Relaxed surfaces of BeS (F-43m)

Miller indices refer to the conventional cell with roughly a = 4.9 Å. A slab's termination, or an adsorbate's site, needn't be the most stable one. Unless it was free, the lattice is the bulk crystal's, which may come from another functional.

A (110) slab (5 Be and 5 S atoms), relaxed in RPBE:
10
Lattice="3.4773 0 0 0 4.9176 0 0 0 20.5546" pbc="T T F"
S 1.739 1.199 6.713
Be 0 0.256 7.199
Be 1.739 2.376 8.476
S 0 3.61 8.535
S 1.739 1.174 10.277
Be 0 4.845 10.277
S 0 3.61 12.02
Be 1.739 2.376 12.079
Be 0 0.256 13.356
S 1.739 1.199 13.841

A (110) slab with H added as an adsorbate (10 Be, 1 H and 10 S atoms, net moment 1 μB), relaxed in RPBE with the first 12 atoms held:
21
Lattice="3.4773 4.9176 0 -3.4773 4.9176 0 0 0 20.5546" pbc="T T F"
S -1.739 6.117 5.463
S 1.739 6.117 5.463
Be 0 0.256 5.949
Be 0 5.174 5.949
Be -1.739 7.294 7.226
Be 1.739 7.294 7.226
S 0 3.61 7.285
S 0 8.527 7.285
Be 0 4.845 9.027
S -1.739 6.092 9.027
S 1.739 6.092 9.027
Be 0 9.763 9.027
S 0.006 3.617 10.764
Be -1.738 7.292 10.826
Be 1.738 7.312 10.784
S 0.003 8.536 10.78
Be 0.046 0.273 12.116
Be 0.001 5.068 12.264
S -1.715 6.142 12.59
S 1.8 6.166 12.622
H 0.68 4.541 13.491

A (110) slab with H added as an adsorbate (10 Be, 1 H and 10 S atoms), relaxed in RPBE with the first 12 atoms held:
21
Lattice="3.4773 4.9176 0 -3.4773 4.9176 0 0 0 20.5546" pbc="T T F"
S -1.739 6.117 5.463
S 1.739 6.117 5.463
Be 0 0.256 5.949
Be 0 5.174 5.949
Be -1.739 7.294 7.226
Be 1.739 7.294 7.226
S 0 3.61 7.285
S 0 8.527 7.285
Be 0 4.845 9.027
S -1.739 6.092 9.027
S 1.739 6.092 9.027
Be 0 9.763 9.027
Be -1.739 7.317 10.716
S -0.005 3.594 10.762
S 0.005 8.512 10.763
Be 1.739 7.187 10.852
Be -0.149 0.317 11.94
Be 0.144 5.232 11.942
S -1.741 5.969 12.453
S 1.736 6.138 12.712
H -1.745 6.743 13.571

A (110) slab with H added as an adsorbate (10 Be, 1 H and 10 S atoms, net moment 0.1 μB), relaxed in RPBE with the first 12 atoms held:
21
Lattice="3.4773 4.9176 0 -3.4773 4.9176 0 0 0 20.5546" pbc="T T F"
S -1.739 6.117 5.463
S 1.739 6.117 5.463
Be 0 0.256 5.949
Be 0 5.174 5.949
Be -1.739 7.294 7.226
Be 1.739 7.294 7.226
S 0 3.61 7.285
S 0 8.527 7.285
Be 0 4.845 9.027
S -1.739 6.092 9.027
S 1.739 6.092 9.027
Be 0 9.763 9.027
S 0.248 3.794 10.822
S 0.038 8.562 10.797
Be 1.228 6.848 10.9
Be -1.584 7.224 10.874
H -0.785 2.852 11.017
Be 0.018 0.303 12.156
Be 0.024 5.331 12.16
S -1.753 6.164 12.671
S 1.774 6.135 12.766
